Relaxed surfaces of BaAuGe (P63/mmc)

Miller indices refer to the conventional cell with roughly a = 4.5 Å, c = 9.7 Å. A slab's termination, or an adsorbate's site, needn't be the most stable one. Unless it was free, the lattice is the bulk crystal's, which may come from another functional.

A (10-12) slab (8 Au, 8 Ba and 8 Ge atoms, net moment 1 μB), relaxed in r2SCAN:
24
Lattice="4.4632 0 0 0 12.4979 0 0 0 25.9237" pbc="T T F"
Ge 2.232 1.199 8.135
Au 0 7.444 8.252
Ba 0 3.889 8.401
Ba 2.232 10.189 8.437
Au 0 0.339 8.809
Ge 2.232 6.614 8.81
Au 2.232 5.022 10.831
Ge 0 11.3 10.875
Ba 2.232 1.512 11.542
Ba 0 7.766 11.554
Ge 0 4.227 11.895
Au 2.232 10.405 11.931
Au 0 2.637 13.993
Ge 2.232 8.814 14.028
Ba 2.232 5.275 14.37
Ba 0 11.53 14.382
Ge 2.232 1.741 15.049
Au 0 8.02 15.093
Au 2.232 0.205 17.115
Ge 0 6.428 17.114
Ba 0 2.853 17.486
Ba 2.232 9.153 17.523
Au 2.232 5.598 17.672
Ge 0 11.843 17.789

A (11-24) slab (14 Au, 14 Ba and 14 Ge atoms, net moment 3.8 μB), relaxed in r2SCAN:
42
Lattice="7.7304 0 0 0 13.2709 0 0 0 25.708" pbc="T T F"
Ba 0.067 0.171 7.961
Ge 6.41 3.654 7.991
Ba 7.663 6.806 7.961
Ge 1.321 10.29 7.991
Au 1.121 3.277 8.328
Au 6.609 9.913 8.328
Au 5.272 1.922 9.435
Au 2.459 8.557 9.435
Ge 2.759 1.753 9.502
Ge 4.972 8.388 9.502
Ba 3.798 5.155 9.562
Ba 3.933 11.79 9.562
Au 1.366 0.309 11.128
Au 6.365 6.945 11.128
Ge 6.472 0.353 11.157
Ge 1.258 6.988 11.157
Ba 7.707 3.669 11.35
Ba 0.024 10.304 11.35
Ba 3.865 2.132 12.854
Au 2.532 5.45 12.854
Ge 5.101 5.45 12.854
Ba 3.865 8.768 12.854
Ge 2.629 12.086 12.854
Au 5.199 12.086 12.854
Ba 0.024 0.596 14.358
Ba 7.707 7.231 14.358
Ge 1.258 3.912 14.551
Au 6.365 3.955 14.58
Ge 6.472 10.547 14.551
Au 1.366 10.591 14.58
Ba 3.798 5.746 16.146
Ba 3.933 12.381 16.146
Ge 4.972 2.512 16.206
Ge 2.759 9.148 16.206
Au 2.459 2.343 16.273
Au 5.272 8.979 16.273
Au 6.609 0.987 17.38
Au 1.121 7.623 17.38
Ge 1.321 0.61 17.717
Ba 7.663 4.094 17.747
Ge 6.41 7.246 17.717
Ba 0.067 10.73 17.747

A (10-13) slab (20 Au, 20 Ba and 20 Ge atoms, net moment 1.5 μB), relaxed in r2SCAN:
60
Lattice="8.9263 0 0 2.2316 15.1953 0 0 0 28.2899" pbc="T T F"
Ba 8.926 3.623 8.033
Au 8.926 6.835 8.387
Au 4.463 6.752 8.51
Ge 2.23 5.896 8.956
Ge 6.696 5.897 8.958
Ba 2.246 9.413 9.197
Ba 6.68 9.407 9.2
Ge 2.231 12.928 9.57
Ge 6.694 12.887 9.595
Au 4.452 11.92 10.09
Au 8.936 11.922 10.088
Ba 2.271 0.272 10.499
Ba 6.656 0.271 10.5
Au 2.256 3.859 10.523
Au 6.67 3.86 10.523
Ge 8.926 2.717 11.232
Ge 4.464 2.938 11.468
Ba 4.462 6.403 11.754
Ba 8.927 6.377 11.757
Ge 4.463 9.994 11.813
Ge 8.927 9.966 11.77
Au 2.224 8.911 12.665
Au 6.703 8.906 12.666
Ba 2.231 12.491 12.989
Ba 6.695 12.466 13.008
Au 4.462 0.871 13.062
Au 8.927 0.867 13.06
Ge 4.463 15.04 13.905
Ge 8.926 15.042 13.905
Ba 2.232 3.397 14.145
Ba 6.695 3.397 14.145
Ge 2.231 6.949 14.385
Ge 6.695 6.948 14.385
Au 4.463 5.927 15.23
Au 8.927 5.923 15.228
Ba 4.463 9.498 15.301
Ba 8.926 9.523 15.282
Au 4.471 13.079 15.625
Au 8.919 13.084 15.623
Ba 4.462 0.417 16.533
Ba 8.927 0.391 16.536
Ge 2.232 11.995 16.477
Ge 6.694 12.023 16.52
Ge 8.926 3.856 16.822
Ge 4.464 4.077 17.058
Au 2.207 2.935 17.767
Au 6.72 2.934 17.767
Ba 2.193 6.522 17.791
Ba 6.734 6.523 17.79
Au 2.242 10.069 18.2
Au 6.685 10.067 18.202
Ge 4.464 9.061 18.72
Ge 8.927 9.102 18.695
Ba 4.449 12.576 19.093
Ba 8.941 12.582 19.09
Ge 2.234 0.898 19.334
Ge 6.693 0.897 19.332
Au 8.927 0.042 19.78
Au 6.695 15.154 19.903
Ba 4.463 3.171 20.257

A (20-23) slab (14 Au, 14 Ba and 14 Ge atoms, net moment 1.6 μB), relaxed in r2SCAN with the first 15 atoms held:
42
Lattice="4.4632 0 0 2.2316 22.8081 0 0 0 27.7268" pbc="T T F"
Ge 4.463 20.337 12.061
Ba 4.463 0.298 12.199
Ge 2.232 3.067 12.338
Au 2.232 14.144 12.893
Ba 4.463 16.913 13.031
Au 2.232 19.682 13.17
Ge 4.463 7.95 13.725
Ba 2.232 10.72 13.863
Ge 4.463 13.489 14.002
Au 2.232 1.757 14.557
Ba 4.463 4.526 14.696
Au 2.232 7.295 14.834
Ge 2.232 18.372 15.389
Ba 4.463 21.141 15.528
Ge 4.463 1.102 15.666
Au 2.232 5.752 8.243
Ba 4.463 8.37 8.288
Ba 2.232 2.256 8.89
Ge 4.463 4.999 8.937
Ge 2.232 22.318 8.927
Ba 2.232 18.899 9.742
Au 4.463 21.568 9.759
Au 4.463 16.127 9.877
Ge 2.232 9.923 10.312
Ba 4.463 12.656 10.571
Ge 2.232 15.39 10.584
Au 4.463 3.7 11.167
Ba 2.232 6.487 11.499
Au 4.463 9.267 11.477
Au 4.463 12.174 16.272
Ba 2.232 14.894 16.456
Au 4.463 17.792 16.535
Ge 2.232 5.976 17.092
Ge 2.232 11.438 17.112
Ba 4.463 8.739 17.209
Au 4.463 5.32 17.932
Ba 2.232 2.559 17.995
Au 2.232 22.723 17.969
Ge 4.463 16.7 18.806
Ge 4.463 21.986 18.811
Ba 2.232 19.32 18.901
Au 2.232 16.035 19.593
